Relaxed structures from a DFT study of the surface groups on dried amorphous SiO2, with strained, exposed Si and 1.4 free OH per nm²

They can include metastable forms, forms that only their symmetry keeps from distorting, and reference structures, such as a clean host or a free molecule. Many lattices were held, and may come from another functional. Learned potentials proposed many of the starting structures, and made any amorphous part.

A slab (8 H, 58 O and 29 Si atoms), relaxed in PBEsol with the first 34 atoms held:
95
Lattice="12.0482 0 0 -0.1842 12.0409 0 0 0 20" pbc="T T F"
H 6.495 8.504 4.75
H 5.891 4.253 4.939
H 1.397 2.37 4.971
H 11.44 11.547 4.986
O 0.269 11.59 5.368
O 0.771 2.226 5.683
O 8.161 3.645 5.842
H 10.633 4.226 5.962
Si 6.606 3.958 6.186
Si 6.571 8.685 6.199
Si 0.771 0.764 6.404
O 7.192 10.182 6.494
H 2.94 4.14 6.634
Si 9.444 3.98 6.777
O 7.549 7.546 6.842
O 5.076 8.57 6.836
O 5.941 2.668 6.898
O 2.237 0.405 6.96
O 6.488 5.182 7.231
O 9.145 0.083 7.454
O 11.695 0.874 7.534
O 9.067 5.368 7.56
O 3.884 10.753 7.625
O 9.703 2.679 7.701
Si 7.654 6.183 7.718
Si 7.948 10.878 7.751
Si 3.326 0.06 8.097
Si 10.2 1.178 8.051
Si 4.285 9.267 8.062
O 8.806 9.659 8.397
O 2.967 8.441 8.585
O 6.863 11.426 8.851
O 5.329 9.28 9.312
O 2.308 11.819 9.435
Si 3.054 4.283 8.12
O 3.11 5.888 8.259
O 4.483 1.138 8.395
Si 5.379 2.471 8.395
O 4.432 3.713 8.806
O 1.823 3.611 8.962
O 7.364 6.388 9.307
O 6.693 2.386 9.351
Si 2.857 7.031 9.36
O 10.396 1.046 9.636
O 1.382 6.771 10.009
Si 9.12 9.488 10.015
O 9.158 3.215 10.355
O 4.087 7.099 10.438
O 10.572 10.097 10.381
O 11.816 3.189 10.52
Si 1.39 3.319 10.515
O 9.023 7.954 10.529
Si 7.047 11.566 10.469
Si 7.729 2.485 10.572
Si 10.493 2.286 10.694
Si 5.024 8.419 10.715
Si 7.713 7.001 10.773
Si 1.999 0.28 10.915
O 8.159 0.875 10.944
O 7.966 10.298 10.853
O 2.079 1.923 11.02
O 0.271 11.897 11.202
O 6.443 7.891 11.292
O 5.727 11.875 11.373
O 1.783 4.619 11.453
Si 1.172 6.156 11.517
Si 11.275 10.749 11.71
O 4.259 9.368 11.774
O 7.001 3.09 11.855
O 8.023 5.886 11.912
O 2.768 11.619 12.03
O 10.366 1.609 12.132
O 11.695 6.078 12.1
O 1.896 7.316 12.435
O 0.137 9.569 12.367
Si 9.166 0.546 12.734
O 10.066 11.296 12.7
Si 3.541 10.406 12.801
Si 6.178 0.047 13.041
Si 1.126 8.566 13.193
O 7.581 11.641 13.157
Si 7.34 2.698 13.417
Si 8.179 5.697 13.544
O 6.09 1.594 13.66
O 8.668 1.814 13.733
Si 11.367 6.297 13.715
O 2.406 9.537 13.663
O 4.776 11.144 13.65
O 9.749 6.079 13.889
O 7.653 4.194 14.03
O 0.028 7.746 14.147
O 7.205 6.686 14.388
H 7.423 7.631 14.4
O 0.086 5.204 14.649
H 11.716 4.334 14.742
